Relaxed structures from a DFT study of these cases:
- tetrakis(dimethylamido)molybdenum adsorbed on a full inhibitor layer of acetic acid (bound by AcOH + NH2* → C2H3O2* + NH3; 4.3 per nm²) on amorphous Si3N4 with 4.3 NH2 and 4.3 NH per nm²
- the reaction N-H* + Mo(NMe2)4 → N-Mo(NMe2)3* + HNMe2 (Mo(NMe2)4 = tetrakis(dimethylamido)molybdenum) at a full inhibitor layer of acetic acid (bound by AcOH + NH2* → C2H3O2* + NH3; 4.3 per nm²) on amorphous Si3N4 with 4.3 NH2 and 4.3 NH per nm²
- the reaction [C2H3O2]* + Mo(NMe2)4 → NMe2* + [C2H3O2]Mo(NMe2)3 (Mo(NMe2)4 = tetrakis(dimethylamido)molybdenum) at a full inhibitor layer of acetic acid (bound by AcOH + NH2* → C2H3O2* + NH3; 4.3 per nm²) on amorphous Si3N4 with 4.3 NH2 and 4.3 NH per nm²
- tetrakis(dimethylamido)molybdenum adsorbed on a full inhibitor layer of acetic acid (bound by AcOH + NH2* → C2H3O2* + NH3; 4.3 per nm²), less one molecule per cell, on amorphous Si3N4 with 4.3 NH2 and 4.3 NH per nm²
- the reaction N-H* + Mo(NMe2)4 → N-Mo(NMe2)3* + HNMe2 (Mo(NMe2)4 = tetrakis(dimethylamido)molybdenum) at a full inhibitor layer of acetic acid (bound by AcOH + NH2* → C2H3O2* + NH3; 4.3 per nm²), less one molecule per cell, on amorphous Si3N4 with 4.3 NH2 and 4.3 NH per nm²
- the reaction [C2H3O2]* + Mo(NMe2)4 → NMe2* + [C2H3O2]Mo(NMe2)3 (Mo(NMe2)4 = tetrakis(dimethylamido)molybdenum) at a full inhibitor layer of acetic acid (bound by AcOH + NH2* → C2H3O2* + NH3; 4.3 per nm²), less one molecule per cell, on amorphous Si3N4 with 4.3 NH2 and 4.3 NH per nm²

They can include metastable forms and reference structures, such as a clean host or a free molecule. Learned potentials proposed many of the starting structures, and made any amorphous part.

A slab (C8H32N42O8Si31), relaxed in r2SCAN+rVV10 with the first 39 atoms held:
121
Lattice="10.7284 0 0 0.5929 10.8538 0 0 0 25" pbc="T T F"
H 2.188 4.547 6
H 5.754 2.33 6.18
H 10.494 4.261 6.169
H 3.997 7.335 6.398
H 6.981 8.052 6.418
H 3.483 2.948 6.589
H 6.258 10.457 6.727
H 5.228 4.859 6.786
Si 1.007 4.577 6.898
H 1.956 8.568 7.009
H 10.335 1.802 7.179
N 3.734 6.919 7.282
Si 5.192 1.868 7.478
N 3.711 2.662 7.536
N 8.811 6.255 7.483
H 2.967 10.382 7.474
N 5.474 0.144 7.553
H 8.732 0.884 7.606
H 11.187 8.916 7.608
N 0.959 6.191 7.706
Si 7.428 7.49 7.714
N 8.138 0.096 7.828
Si 4.791 5.75 7.882
Si 2.231 7.385 7.867
N 10.335 8.554 8.019
N 1.193 3.546 8.275
Si 10.277 6.88 8.401
N 3.258 10.443 8.433
Si 10.619 2.415 8.501
N 6.178 6.616 8.522
Si 6.697 0.455 8.707
N 6.376 2.136 8.839
Si 2.889 3.427 8.774
Si 9.291 9.658 8.783
Si 8.696 4.95 8.914
N 7.897 8.588 8.904
N 9.094 3.269 8.985
N 3.942 4.813 9.137
N 2.371 7.853 9.543
Si 2.258 0.796 9.617
N 0.539 1.146 9.573
Si 3.478 9.263 9.637
Si 7.49 3.032 9.841
N 9.799 5.96 9.782
N 7.273 4.741 9.891
N 3.089 2.26 9.987
N 4.976 8.642 10.024
Si 6.634 8.92 10.032
Si 6.422 6.2 10.213
N 7.108 10.529 10.339
N 9.649 10.521 10.314
Si 3.938 5.087 10.831
N 3.402 10.559 10.815
Si 10.519 0.279 10.913
Si 1.969 7.066 11.102
N 7.039 7.59 11.082
N 5.012 6.29 11.241
N 2.31 5.339 11.277
Si 10.038 5.744 11.443
N 7.75 2.461 11.47
Si 8.432 10.315 11.504
Si 3.666 2.45 11.605
N 4.664 3.791 11.639
Si 4.702 7.944 11.635
N 0.946 9.695 11.64
N 11.11 7.054 11.727
N 10.528 4.103 11.786
N 3.032 7.996 12.143
N 4.735 1.251 12.179
N 10.468 1.374 12.288
Si 9.405 2.793 12.312
Si 1.441 4.225 12.305
Si 4.354 10.707 12.271
Si 10.638 8.554 12.428
N 8.958 8.843 12.366
Si 6.436 1.702 12.494
N 2.221 2.695 12.542
N 8.735 6.019 12.51
Si 7.934 7.488 12.504
H 4.894 4.097 12.582
N 5.257 9.284 12.611
N 7.387 0.356 12.884
Si 2.129 9.355 12.853
Si 1.27 1.41 13.218
H 8.561 5.336 13.243
N 2.911 10.838 13.328
H 5.614 9.176 13.549
H 7.803 10.661 13.713
O 6.23 2.68 13.861
N 8.993 3.268 13.884
O 1.29 4.891 13.86
O 6.997 7.598 13.892
N 0.872 8.735 13.877
H 8.065 3.264 14.27
O 3.488 5.073 14.264
H 9.652 3.781 14.45
H 1.006 7.975 14.53
H 9.382 0.546 14.658
O 0.926 1.947 14.74
C 2.34 5.099 14.663
C 6.733 6.713 14.885
C 5.754 2.105 15.002
O 7.317 5.667 15.014
O 5.568 0.913 15.09
H 4.697 7.148 15.204
C 9.894 0.545 15.622
H 11.113 10.505 15.637
C 10.744 1.764 15.732
H 4.837 3.871 15.715
C 5.631 7.203 15.769
C 5.521 3.103 16.083
C 1.933 5.333 16.08
H 1.141 6.081 16.135
H 5.797 8.243 16.053
H 6.458 3.613 16.316
H 9.175 0.525 16.437
H 1.501 4.403 16.464
O 10.698 2.568 16.627
H 5.551 6.57 16.649
H 2.786 5.635 16.682
H 5.12 2.606 16.961

A slab (C8H32N42O8Si31), relaxed in r2SCAN+rVV10 with the first 39 atoms held:
121
Lattice="10.7284 0 0 0.5929 10.8538 0 0 0 25" pbc="T T F"
H 2.188 4.547 6
H 5.754 2.33 6.18
H 10.494 4.261 6.169
H 3.997 7.335 6.398
H 6.981 8.052 6.418
H 3.483 2.948 6.589
H 6.258 10.457 6.727
H 5.228 4.859 6.786
Si 1.007 4.577 6.898
H 1.956 8.568 7.009
H 10.335 1.802 7.179
N 3.734 6.919 7.282
Si 5.192 1.868 7.478
N 3.711 2.662 7.536
N 8.811 6.255 7.483
H 2.967 10.382 7.474
N 5.474 0.144 7.553
H 8.732 0.884 7.606
H 11.187 8.916 7.608
N 0.959 6.191 7.706
Si 7.428 7.49 7.714
N 8.138 0.096 7.828
Si 4.791 5.75 7.882
Si 2.231 7.385 7.867
N 10.335 8.554 8.019
N 1.193 3.546 8.275
Si 10.277 6.88 8.401
N 3.258 10.443 8.433
Si 10.619 2.415 8.501
N 6.178 6.616 8.522
Si 6.697 0.455 8.707
N 6.376 2.136 8.839
Si 2.889 3.427 8.774
Si 9.291 9.658 8.783
Si 8.696 4.95 8.914
N 7.897 8.588 8.904
N 9.094 3.269 8.985
N 3.942 4.813 9.137
N 2.371 7.853 9.543
Si 2.258 0.796 9.616
N 0.538 1.146 9.575
Si 3.476 9.263 9.641
Si 7.492 3.032 9.836
N 9.801 5.959 9.78
N 7.271 4.74 9.885
N 3.087 2.262 9.989
N 4.976 8.648 10.03
Si 6.635 8.92 10.033
Si 6.42 6.199 10.214
N 7.107 10.531 10.341
N 9.649 10.521 10.315
Si 3.935 5.087 10.83
N 3.401 10.563 10.816
Si 10.521 0.272 10.914
Si 1.967 7.068 11.107
N 7.031 7.593 11.085
N 5.008 6.289 11.233
N 2.308 5.339 11.28
Si 10.035 5.748 11.44
N 7.757 2.461 11.464
Si 8.432 10.316 11.506
Si 3.665 2.449 11.607
N 4.659 3.793 11.644
Si 4.707 7.941 11.639
N 0.949 9.689 11.641
N 11.107 7.055 11.734
N 10.527 4.106 11.787
N 3.035 7.995 12.144
N 4.739 1.252 12.181
N 10.467 1.369 12.291
Si 9.413 2.794 12.3
Si 1.442 4.225 12.311
Si 4.358 10.704 12.269
Si 10.636 8.556 12.441
N 8.955 8.845 12.367
Si 6.439 1.711 12.486
N 2.22 2.692 12.547
N 8.71 6.002 12.481
Si 7.933 7.486 12.502
H 4.88 4.104 12.588
N 5.265 9.282 12.62
N 7.395 0.369 12.889
Si 2.131 9.351 12.857
Si 1.274 1.402 13.219
H 8.588 5.297 13.207
N 2.918 10.834 13.329
H 5.508 9.142 13.591
H 7.776 10.657 13.7
O 6.251 2.702 13.847
N 9.003 3.353 13.863
O 1.282 4.891 13.861
O 6.944 7.496 13.865
N 0.871 8.749 13.882
O 3.473 5.066 14.316
H 8.273 2.946 14.422
H 9.75 3.727 14.434
H 9.378 0.492 14.649
H 0.962 8.022 14.576
O 0.921 1.924 14.746
C 2.315 5.12 14.682
C 5.788 2.156 15.002
O 5.576 0.971 15.121
C 7.434 7.29 15.113
O 8.615 7.209 15.34
C 9.888 0.516 15.616
H 11.119 10.485 15.633
C 10.713 1.753 15.713
H 4.929 3.956 15.714
H 5.559 6.516 15.766
C 5.611 3.181 16.072
C 1.868 5.406 16.078
H 1.034 6.11 16.082
C 6.333 7.199 16.122
H 5.868 8.183 16.228
H 6.572 3.662 16.274
H 9.168 0.486 16.429
H 1.478 4.475 16.501
O 10.612 2.587 16.576
H 2.696 5.776 16.678
H 5.232 2.714 16.975
H 6.727 6.883 17.083

A slab (C16H56MoN46O8Si31), relaxed in r2SCAN+rVV10 with the first 39 atoms held:
158
Lattice="10.7284 0 0 0.5929 10.8538 0 0 0 30" pbc="T T F"
H 2.188 4.547 6
H 5.754 2.33 6.18
H 10.494 4.261 6.169
H 3.997 7.335 6.398
H 6.981 8.052 6.417
H 3.483 2.948 6.589
H 6.258 10.457 6.727
H 5.228 4.859 6.786
Si 1.007 4.577 6.898
H 1.956 8.568 7.009
H 10.335 1.802 7.178
N 3.734 6.919 7.282
Si 5.192 1.868 7.478
N 3.711 2.662 7.536
N 8.811 6.255 7.483
H 2.967 10.382 7.474
N 5.474 0.144 7.553
H 8.732 0.884 7.606
H 11.187 8.916 7.608
N 0.959 6.191 7.706
Si 7.428 7.49 7.714
N 8.138 0.096 7.828
Si 4.791 5.75 7.882
Si 2.231 7.385 7.867
N 10.335 8.554 8.019
N 1.193 3.546 8.275
Si 10.277 6.88 8.401
N 3.258 10.443 8.433
Si 10.619 2.415 8.501
N 6.178 6.616 8.522
Si 6.697 0.455 8.707
N 6.376 2.136 8.839
Si 2.889 3.427 8.774
Si 9.291 9.658 8.783
Si 8.696 4.95 8.914
N 7.897 8.588 8.904
N 9.094 3.269 8.985
N 3.942 4.813 9.137
N 2.371 7.853 9.543
Si 2.262 0.8 9.61
N 0.541 1.135 9.562
Si 3.474 9.263 9.635
Si 7.493 3.032 9.83
N 9.804 5.974 9.787
N 7.271 4.739 9.888
N 3.086 2.27 9.994
N 4.975 8.651 10.033
Si 6.636 8.916 10.033
Si 6.419 6.199 10.211
N 7.117 10.524 10.345
N 9.658 10.498 10.314
Si 3.927 5.101 10.828
N 3.416 10.568 10.798
Si 10.543 0.229 10.9
Si 1.952 7.1 11.139
N 7.05 7.581 11.07
N 4.999 6.304 11.223
N 2.313 5.355 11.33
N 7.764 2.45 11.454
Si 10.041 5.759 11.45
Si 8.45 10.283 11.505
Si 3.687 2.454 11.605
N 4.671 3.804 11.623
Si 4.685 7.95 11.639
N 0.969 9.654 11.633
N 10.52 4.092 11.734
N 11.109 7.058 11.815
N 4.758 1.249 12.164
N 3.03 8.01 12.18
Si 4.374 10.696 12.239
N 10.488 1.359 12.255
Si 9.427 2.776 12.267
Si 1.416 4.212 12.307
N 8.957 8.823 12.397
Si 6.462 1.674 12.459
H 5.112 4.11 12.486
N 8.711 5.983 12.491
Si 7.931 7.465 12.491
N 2.24 2.698 12.551
Si 10.657 8.579 12.566
N 5.295 9.278 12.608
N 7.421 0.347 12.885
Si 2.101 9.368 12.936
Si 1.284 1.384 13.163
H 8.526 5.228 13.151
N 2.957 10.85 13.294
H 5.507 9.155 13.591
H 7.756 10.61 13.663
O 6.292 2.642 13.844
N 9.042 3.305 13.852
O 1.144 4.713 13.882
O 7.081 7.551 13.959
N 0.858 8.866 14.016
H 3.846 4.625 14.115
O 6.194 5.491 14.057
H 3.245 6.278 14.062
H 8.343 2.821 14.389
H 9.848 3.536 14.422
H 10.768 6.685 14.541
C 6.589 6.482 14.62
O 0.854 1.68 14.749
C 3.294 5.378 14.681
H 10.106 10.77 14.921
C 5.901 2.089 15.003
C 1.925 4.875 14.966
O 5.574 0.925 15.106
H 9.108 6.916 15.069
H 8.67 8.973 15.093
H 3.706 9.414 15.217
H 3.265 2.399 15.427
C 10.102 6.586 15.389
H 4.44 7.804 15.354
H 3.814 5.586 15.61
C 1.634 1.08 15.692
H 10.032 5.527 15.655
H 7.771 10.39 15.694
C 3.91 8.596 15.906
C 8.631 9.735 15.865
N 9.896 10.482 15.878
H 5.236 3.86 15.964
C 5.949 3.056 16.145
O 1.492 4.627 16.065
C 6.641 6.629 16.111
O 1.969 10.789 16.051
H 8.463 1.54 16.248
C 2.762 1.865 16.237
H 6.932 3.528 16.188
Mo 0.942 8.995 16.272
H 6.694 7.669 16.421
H 7.544 6.12 16.454
N 10.552 7.396 16.5
N 2.693 8.107 16.498
H 5.786 6.138 16.568
C 9.166 0.834 16.703
H 3.461 1.204 16.741
H 4.61 8.985 16.665
H 10.127 1.326 16.833
H 8.501 9.247 16.83
H 2.39 2.631 16.925
H 5.722 2.545 17.077
H 3.86 6.67 17.519
C 2.908 7.208 17.615
H 8.778 0.554 17.679
H 9.944 5.822 17.737
H 2.106 6.47 17.661
C 9.954 6.92 17.734
H 8.911 7.253 17.87
N 0.86 9.539 18.197
H 2.902 10.048 18.258
H 10.53 7.253 18.593
H 2.932 7.747 18.575
H 9.549 9.259 18.675
H 1.226 0.488 18.797
C 1.979 10.251 18.799
C 10.475 9.61 19.125
H 10.315 10.643 19.469
H 2.11 9.953 19.849
H 10.66 9.012 20.031

A slab (C16H56MoN46O8Si31), relaxed in r2SCAN+rVV10 with the first 39 atoms held:
158
Lattice="10.7284 0 0 0.5929 10.8538 0 0 0 30" pbc="T T F"
H 2.188 4.547 6
H 5.754 2.33 6.18
H 10.494 4.261 6.169
H 3.997 7.335 6.398
H 6.981 8.052 6.417
H 3.483 2.948 6.589
H 6.258 10.457 6.727
H 5.228 4.859 6.786
Si 1.007 4.577 6.898
H 1.956 8.568 7.009
H 10.335 1.802 7.178
N 3.734 6.919 7.282
Si 5.192 1.868 7.478
N 3.711 2.662 7.536
N 8.811 6.255 7.483
H 2.967 10.382 7.474
N 5.474 0.144 7.553
H 8.732 0.884 7.606
H 11.187 8.916 7.608
N 0.959 6.191 7.706
Si 7.428 7.49 7.714
N 8.138 0.096 7.828
Si 4.791 5.75 7.882
Si 2.231 7.385 7.867
N 10.335 8.554 8.019
N 1.193 3.546 8.275
Si 10.277 6.88 8.401
N 3.258 10.443 8.433
Si 10.619 2.415 8.501
N 6.178 6.616 8.522
Si 6.697 0.455 8.707
N 6.376 2.136 8.839
Si 2.889 3.427 8.774
Si 9.291 9.658 8.783
Si 8.696 4.95 8.914
N 7.897 8.588 8.904
N 9.094 3.269 8.985
N 3.942 4.813 9.137
N 2.371 7.853 9.543
Si 2.262 0.8 9.61
N 0.541 1.134 9.561
Si 3.475 9.263 9.636
Si 7.494 3.031 9.83
N 9.802 5.974 9.787
N 7.271 4.738 9.888
N 3.084 2.271 9.996
N 4.976 8.653 10.033
Si 6.636 8.916 10.034
Si 6.419 6.199 10.211
N 7.117 10.524 10.347
N 9.658 10.496 10.315
Si 3.926 5.102 10.827
N 3.416 10.568 10.799
Si 10.544 0.226 10.898
Si 1.95 7.1 11.138
N 7.051 7.582 11.07
N 4.999 6.305 11.221
N 2.311 5.356 11.327
N 7.766 2.447 11.453
Si 10.036 5.758 11.45
Si 8.45 10.282 11.508
Si 3.686 2.457 11.606
N 4.668 3.806 11.626
Si 4.686 7.95 11.637
N 0.97 9.652 11.632
N 10.516 4.091 11.731
N 11.106 7.058 11.812
N 4.758 1.251 12.163
N 3.031 8.009 12.176
Si 4.376 10.697 12.238
N 10.491 1.357 12.254
Si 9.429 2.774 12.267
Si 1.413 4.216 12.305
N 8.957 8.823 12.403
Si 6.463 1.677 12.46
H 5.109 4.112 12.489
N 8.707 5.982 12.493
Si 7.927 7.465 12.495
N 2.238 2.702 12.555
Si 10.659 8.578 12.566
N 5.295 9.279 12.608
N 7.42 0.349 12.888
Si 2.104 9.367 12.933
Si 1.286 1.381 13.159
H 8.516 5.228 13.152
N 2.959 10.85 13.295
H 5.504 9.154 13.591
H 7.753 10.613 13.667
O 6.296 2.652 13.837
N 9.051 3.295 13.856
O 1.128 4.732 13.871
O 7.064 7.55 13.953
N 0.865 8.86 14.013
H 3.819 4.683 14.116
O 6.18 5.49 14.066
H 3.208 6.331 14.082
H 8.398 2.771 14.414
H 9.862 3.558 14.406
H 10.644 6.699 14.497
C 6.575 6.484 14.624
O 0.863 1.676 14.748
C 3.261 5.425 14.691
H 10.058 10.741 14.909
C 5.894 2.111 14.998
C 1.893 4.912 14.963
O 5.548 0.952 15.104
H 9.03 7 15.124
H 8.617 8.966 15.074
H 3.706 9.462 15.251
C 10.02 6.611 15.379
H 4.468 7.868 15.394
H 3.237 2.456 15.452
H 9.91 5.545 15.604
H 3.777 5.627 15.623
C 1.633 1.111 15.71
H 7.726 10.361 15.732
C 3.916 8.648 15.943
C 8.593 9.706 15.867
N 9.857 10.455 15.868
H 5.211 3.866 15.972
C 5.951 3.082 16.135
O 1.446 4.662 16.056
C 6.627 6.641 16.114
O 1.992 10.829 16.098
H 6.921 3.581 16.15
H 8.359 1.473 16.285
C 2.727 1.938 16.267
Mo 0.938 8.982 16.261
H 6.663 7.684 16.417
H 7.539 6.151 16.461
N 10.59 7.334 16.493
N 2.702 8.127 16.514
H 5.78 6.139 16.574
C 9.13 0.808 16.691
H 10.069 1.35 16.745
H 4.602 9.048 16.71
H 3.425 1.309 16.811
H 8.488 9.186 16.819
H 2.314 2.716 16.915
H 5.759 2.569 17.074
H 3.896 6.707 17.526
H 2.149 6.457 17.648
C 2.929 7.218 17.619
H 8.83 0.522 17.696
H 10.352 5.638 17.697
C 10.191 6.723 17.745
H 9.123 6.884 17.975
N 0.798 9.534 18.197
H 2.811 10.13 18.31
H 10.773 7.117 18.574
H 2.932 7.745 18.585
H 9.51 9.08 18.612
C 1.873 10.264 18.845
H 1.073 0.493 18.9
C 10.392 9.495 19.094
H 10.137 10.5 19.467
H 2.008 9.918 19.88
H 10.601 8.887 19.99

A slab (C14H49MoN45O8Si31), relaxed in r2SCAN+rVV10 with the first 39 atoms held:
148
Lattice="10.7284 0 0 0.5929 10.8538 0 0 0 30" pbc="T T F"
H 2.188 4.547 6
H 5.754 2.33 6.18
H 10.494 4.261 6.169
H 3.997 7.335 6.398
H 6.981 8.052 6.417
H 3.483 2.948 6.589
H 6.258 10.457 6.727
H 5.228 4.859 6.786
Si 1.007 4.577 6.898
H 1.956 8.568 7.009
H 10.335 1.802 7.178
N 3.734 6.919 7.282
Si 5.192 1.868 7.478
N 3.711 2.662 7.536
N 8.811 6.255 7.483
H 2.967 10.382 7.474
N 5.474 0.144 7.553
H 8.732 0.884 7.606
H 11.187 8.916 7.608
N 0.959 6.191 7.706
Si 7.428 7.49 7.714
N 8.138 0.096 7.828
Si 4.791 5.75 7.882
Si 2.231 7.385 7.867
N 10.335 8.554 8.019
N 1.193 3.546 8.275
Si 10.277 6.88 8.401
N 3.258 10.443 8.433
Si 10.619 2.415 8.501
N 6.178 6.616 8.522
Si 6.697 0.455 8.707
N 6.376 2.136 8.839
Si 2.889 3.427 8.774
Si 9.291 9.658 8.783
Si 8.696 4.95 8.914
N 7.897 8.588 8.904
N 9.094 3.269 8.985
N 3.942 4.813 9.137
N 2.371 7.853 9.543
Si 2.259 0.797 9.614
N 0.542 1.143 9.564
Si 3.473 9.265 9.642
Si 7.488 3.031 9.841
N 9.802 5.959 9.784
N 7.275 4.743 9.898
N 3.083 2.264 9.987
N 4.975 8.646 10.028
Si 6.633 8.924 10.032
Si 6.423 6.204 10.214
N 7.117 10.529 10.339
N 9.659 10.518 10.305
Si 3.942 5.092 10.825
N 3.405 10.566 10.814
Si 10.536 0.257 10.905
Si 1.972 7.079 11.113
N 7.032 7.597 11.088
N 5.014 6.291 11.248
N 2.33 5.346 11.316
Si 10.047 5.749 11.449
N 7.744 2.451 11.471
Si 8.451 10.302 11.496
Si 3.684 2.446 11.593
N 4.691 3.78 11.587
Si 4.703 7.952 11.639
N 0.965 9.674 11.627
N 0.389 7.054 11.737
N 10.535 4.105 11.794
N 4.742 1.24 12.159
N 3.035 8.012 12.151
N 10.485 1.371 12.267
Si 9.413 2.781 12.303
Si 1.442 4.234 12.339
N 8.977 8.834 12.35
Si 4.349 10.702 12.274
Si 6.444 1.661 12.484
H 5.147 4.049 12.45
N 8.745 6.026 12.52
Si 7.943 7.494 12.499
Si 10.656 8.552 12.463
N 2.255 2.709 12.554
N 5.263 9.284 12.622
N 7.403 0.332 12.879
Si 2.104 9.357 12.903
H 8.476 5.27 13.144
Si 1.283 1.417 13.191
N 2.912 10.847 13.336
H 5.629 9.193 13.56
H 7.822 10.623 13.7
O 6.204 2.609 13.882
N 8.966 3.286 13.859
O 1.305 4.839 13.898
H 4.096 4.824 13.874
O 7.098 7.662 13.943
N 0.869 8.697 13.923
H 3.379 6.431 13.956
H 8.052 3.212 14.27
H 9.645 3.767 14.43
C 3.54 5.509 14.515
O 0.857 2.031 14.683
O 6.817 5.551 14.666
C 2.235 4.877 14.878
C 6.866 6.736 14.9
O 5.433 0.805 14.988
C 5.651 1.995 14.964
H 9.606 6.59 15.319
O 10.619 0.175 15.428
H 4.13 5.681 15.41
H 8.882 10.795 15.428
C 0.095 1.377 15.566
H 3.988 8.469 15.765
Mo 11.21 8.96 15.891
H 4.276 3.174 16.044
H 5.915 3.849 16.015
O 1.994 4.433 15.973
H 2.917 0.084 16.124
C 5.342 2.928 16.088
H 10.443 5.256 16.123
C 6.719 7.367 16.24
H 6.01 8.193 16.2
C 10.041 6.267 16.268
H 2.83 7.278 16.37
H 7.577 10.145 16.437
C 8.627 10.466 16.434
H 9.32 2.548 16.502
H 7.691 7.798 16.499
C 3.275 8.246 16.577
N 2.263 9.284 16.617
C 10.33 2.187 16.711
N 11.097 7.171 16.673
H 0.254 3.046 16.869
N 9.499 9.394 16.867
H 5.514 2.412 17.031
H 9.245 6.202 17.028
H 6.416 6.634 16.983
C 2.899 10.552 16.953
H 8.091 0.492 17.098
H 1.57 0.447 17.231
H 3.857 8.185 17.51
H 10.274 1.558 17.601
H 1.594 5.789 17.719
H 3.563 10.415 17.816
C 0.99 6.684 17.9
C 9.195 9.039 18.238
H 1.611 7.456 18.35
H 8.125 8.81 18.369
H 10.944 6.403 18.629
H 9.773 8.174 18.556
H 9.419 9.868 18.929

A slab (C8H32N42O8Si31), relaxed in r2SCAN+rVV10 with the first 39 atoms held:
121
Lattice="10.7284 0 0 0.5929 10.8538 0 0 0 25" pbc="T T F"
H 2.188 4.547 6
H 5.754 2.33 6.18
H 10.494 4.261 6.169
H 3.997 7.335 6.398
H 6.981 8.052 6.418
H 3.483 2.948 6.589
H 6.258 10.457 6.727
H 5.228 4.859 6.786
Si 1.007 4.577 6.898
H 1.956 8.568 7.009
H 10.335 1.802 7.179
N 3.734 6.919 7.282
Si 5.192 1.868 7.478
N 3.711 2.662 7.536
N 8.811 6.255 7.483
H 2.967 10.382 7.474
N 5.474 0.144 7.553
H 8.732 0.884 7.606
H 11.187 8.916 7.608
N 0.959 6.191 7.706
Si 7.428 7.49 7.714
N 8.138 0.096 7.828
Si 4.791 5.75 7.882
Si 2.231 7.385 7.867
N 10.335 8.554 8.019
N 1.193 3.546 8.275
Si 10.277 6.88 8.401
N 3.258 10.443 8.433
Si 10.619 2.415 8.501
N 6.178 6.616 8.522
Si 6.697 0.455 8.707
N 6.376 2.136 8.839
Si 2.889 3.427 8.774
Si 9.291 9.658 8.783
Si 8.696 4.95 8.914
N 7.897 8.588 8.904
N 9.094 3.269 8.985
N 3.942 4.813 9.137
N 2.371 7.853 9.543
Si 2.258 0.795 9.617
N 0.538 1.145 9.573
Si 3.479 9.262 9.637
Si 7.492 3.031 9.839
N 9.798 5.96 9.781
N 7.273 4.741 9.889
N 3.089 2.26 9.987
N 4.977 8.642 10.027
Si 6.636 8.919 10.034
Si 6.423 6.199 10.214
N 7.107 10.529 10.341
N 9.648 10.519 10.316
Si 3.938 5.087 10.83
N 3.404 10.559 10.815
Si 10.518 0.278 10.914
Si 1.968 7.065 11.102
N 7.043 7.589 11.082
N 5.013 6.289 11.242
N 2.31 5.339 11.28
Si 10.037 5.743 11.439
N 7.752 2.461 11.468
Si 8.43 10.317 11.508
Si 3.664 2.449 11.607
N 4.661 3.791 11.639
Si 4.7 7.943 11.636
N 0.946 9.693 11.642
N 11.109 7.053 11.727
N 10.527 4.102 11.781
N 3.032 7.994 12.143
N 4.734 1.252 12.186
N 10.468 1.372 12.289
Si 9.406 2.793 12.311
Si 1.439 4.222 12.304
Si 4.355 10.706 12.271
Si 10.637 8.554 12.429
N 8.955 8.845 12.373
Si 6.436 1.709 12.492
N 2.218 2.693 12.542
N 8.727 6.01 12.499
Si 7.935 7.484 12.505
H 4.892 4.095 12.583
N 5.259 9.282 12.613
N 7.384 0.362 12.888
Si 2.13 9.353 12.853
Si 1.27 1.407 13.22
H 8.611 5.359 13.27
N 2.912 10.835 13.328
H 5.585 9.162 13.562
H 7.792 10.665 13.714
O 6.238 2.711 13.844
N 9.004 3.26 13.89
O 1.271 4.886 13.858
O 6.988 7.567 13.89
N 0.873 8.733 13.878
H 8.071 3.29 14.262
O 3.463 5.047 14.297
H 9.662 3.789 14.444
H 1.004 7.974 14.532
H 9.291 0.639 14.718
O 0.932 1.939 14.743
C 2.308 5.089 14.678
C 5.792 2.158 15.008
C 6.864 6.732 14.95
O 5.608 0.969 15.122
O 7.598 5.796 15.151
H 4.789 6.798 15.285
H 11.087 10.493 15.5
C 9.893 0.542 15.624
C 10.764 1.745 15.747
H 4.842 3.899 15.729
C 5.699 7.107 15.809
H 5.658 8.185 15.963
C 5.592 3.181 16.072
C 1.88 5.334 16.087
H 1.078 6.072 16.124
H 6.514 3.746 16.222
H 9.252 0.466 16.498
H 1.455 4.401 16.474
O 10.738 2.534 16.656
H 2.723 5.648 16.697
H 5.755 6.584 16.76
H 5.275 2.701 16.993
